Relaxed structures: In0.4375Ga0.5625As0.1875P0.8125/In0.25Al0.75P on GaAs(001)

Each layer is strained to the substrate's lattice, and an alloy is one quasirandom cell.

A superlattice of the two layers (Al17As4Ga13In18P44), relaxed in r2SCAN:
96
Lattice="7.9917 0 0 0 7.9917 0 0 0 33.4801" pbc="T T T"
Ga 4.105 7.986 0.741
In 7.903 -0.001 0.756
In 7.936 4.009 0.812
In 4.052 4.004 0.854
As 2.111 7.917 2.133
P 5.889 0.012 2.29
P 1.988 4.083 2.287
P 6.005 3.977 2.432
Ga 2.035 6.001 3.637
Ga 5.966 6.026 3.628
In 2.027 1.994 3.696
Ga 5.956 1.958 3.693
P 7.987 6.095 4.888
P 7.883 1.893 5.049
P 4.012 5.993 4.994
P 4.099 2.002 5.155
In 7.94 4.048 6.39
Ga 4.059 4.053 6.392
Ga 4.054 7.939 6.377
Ga 7.93 7.933 6.358
As 1.992 7.904 7.708
P 5.995 7.883 7.731
As 2.108 4.084 7.84
P 5.887 4.104 7.851
In 5.957 1.963 9.204
Ga 5.963 6.031 9.194
In 2.032 1.95 9.301
Ga 2.031 6.045 9.273
P 7.962 6.001 10.49
P 4.031 6.119 10.604
P 7.963 2.011 10.711
P 4.025 1.878 10.823
In 4.014 4.06 12.095
In 7.959 4.074 12.139
Ga 4.06 7.931 12.148
In 7.921 7.934 12.119
P 2.013 4.118 13.604
As 2.082 7.867 13.567
P 5.9 7.961 13.645
P 5.961 4.016 13.676
Ga 5.947 2 14.947
In 2.028 2.033 15.007
Ga 5.952 5.983 14.99
Ga 2.032 5.948 15.057
P 7.858 2.084 16.32
P 7.959 5.904 16.277
P 4.118 1.998 16.447
P 4.026 5.982 16.404
Al 4.053 3.997 17.736
Al 7.918 4.001 17.693
Al 4.053 7.981 17.73
In 7.925 7.979 17.716
P 1.98 3.986 18.906
P 2.09 0.004 19.007
P 5.996 4.001 19.144
P 5.892 7.987 19.229
In 2.006 2.021 20.493
Al 5.978 2.012 20.516
In 2.007 5.966 20.48
Al 5.979 5.979 20.498
P 4.087 2.006 21.946
P 7.896 1.997 21.924
P 4.099 5.981 21.915
P 7.885 5.993 21.893
Al 4.035 4.01 23.218
Al 7.944 4.011 23.212
Al 4.038 7.973 23.224
Al 7.948 7.974 23.217
P 2.002 4.093 24.44
P 1.995 7.893 24.468
P 5.981 3.996 24.572
P 5.996 7.99 24.599
In 2.016 2.012 25.888
Al 5.983 2.014 25.893
Al 2.012 5.976 25.878
Al 5.984 5.976 25.892
P 7.985 5.888 27.171
P 4.009 5.992 27.238
P 4.109 1.998 27.327
P 7.885 2.102 27.261
Al 4.036 4.013 28.598
Al 7.947 4.015 28.631
Al 4.048 7.974 28.599
In 7.938 7.97 28.614
P 2.013 4 29.839
P 2.105 7.991 29.9
P 5.967 4.012 30.02
P 5.884 7.982 30.099
In 2.045 2.008 31.395
Al 5.961 2.014 31.381
In 2.048 5.987 31.403
Al 5.964 5.983 31.385
P 7.891 2.02 32.733
P 7.884 5.981 32.725
P 4.115 1.941 32.863
P 4.129 6.054 32.857
